Relaxed surfaces of HgZnS2 (R3m)

Miller indices refer to the conventional cell with roughly a = 4.0 Å, c = 20.0 Å. A slab's termination, or an adsorbate's site, needn't be the most stable one. Unless it was free, the lattice is the bulk crystal's, which may come from another functional.

A (11-20) slab with H added as an adsorbate (1 H, 4 Hg, 8 S and 4 Zn atoms, net moment 0.8 μB), relaxed in r2SCAN with the first 8 atoms held:
17
Lattice="6.8844 0 0 2.2948 6.6091 0 0 0 20.1021" pbc="T T F"
S 4.773 5.6 5.57
S 6.923 2.558 5.89
Hg 0.422 0.151 6.172
Zn 4.917 3.504 6.355
Hg 3.442 0.017 7.807
S 3.442 2.539 7.807
Zn 1.147 3.234 7.807
S 8.032 5.548 7.807
S 6.892 2.527 9.743
Zn 4.595 3.272 9.804
S 4.592 5.607 9.92
Hg 9.081 6.468 10.035
Hg 4.275 0.022 11.366
Zn 1.431 3.125 11.421
S 3.578 2.473 11.729
H 6.05 3.981 12.71
S 7.258 4.542 12.928

A (11-20) slab with H added as an adsorbate (1 H, 4 Hg, 8 S and 4 Zn atoms, net moment 0.3 μB), relaxed in r2SCAN with the first 8 atoms held:
17
Lattice="6.8844 0 0 2.2948 6.6091 0 0 0 20.1021" pbc="T T F"
S 4.773 5.6 5.57
S 6.923 2.558 5.89
Hg 0.422 0.151 6.172
Zn 4.917 3.504 6.355
Hg 3.442 0.017 7.807
S 3.442 2.539 7.807
Zn 1.147 3.234 7.807
S 8.032 5.548 7.807
S 4.41 5.478 9.66
S 6.838 2.456 9.757
Zn 4.55 3.098 9.866
Hg 8.783 6.53 10.122
H 5.061 5.869 10.786
Zn 1.383 3.39 11.283
S 3.43 2.626 11.781
S 8.167 5.438 12.214
Hg 3.666 0.18 12.713

A (11-20) slab with H added as an adsorbate (1 H, 4 Hg, 8 S and 4 Zn atoms, net moment 1 μB), relaxed in r2SCAN with the first 8 atoms held:
17
Lattice="6.8844 0 0 2.2948 6.6091 0 0 0 20.1021" pbc="T T F"
S 4.773 5.6 5.57
S 6.923 2.558 5.89
Hg 0.422 0.151 6.172
Zn 4.917 3.504 6.355
Hg 3.442 0.017 7.807
S 3.442 2.539 7.807
Zn 1.147 3.234 7.807
S 8.032 5.548 7.807
S 6.79 2.433 9.722
Zn 4.561 3.274 9.79
S 4.724 5.627 9.926
Hg 2.325 6.4 10.003
Zn 8.094 3.627 11.141
S 7.421 5.708 11.64
S 3.277 2.928 11.74
Hg 2.622 0.797 12.594
H 4.36 6.13 13.414

A (11-20) slab (4 Hg, 8 S and 4 Zn atoms), relaxed in r2SCAN with the first 8 atoms held:
16
Lattice="6.8844 0 0 2.2948 6.6091 0 0 0 20.1021" pbc="T T F"
S 4.773 5.6 5.57
S 6.923 2.558 5.89
Hg 0.422 0.151 6.172
Zn 4.917 3.504 6.355
Hg 3.442 0.017 7.807
S 3.442 2.539 7.807
Zn 1.147 3.234 7.807
S 8.032 5.548 7.807
S 6.831 2.425 9.74
Zn 4.582 3.239 9.816
S 4.646 5.565 9.857
Hg 2.257 6.41 9.996
Zn 1.349 3.397 11.224
Hg 3.879 0.216 11.54
S 3.424 2.593 11.729
S 8.11 5.466 12.139
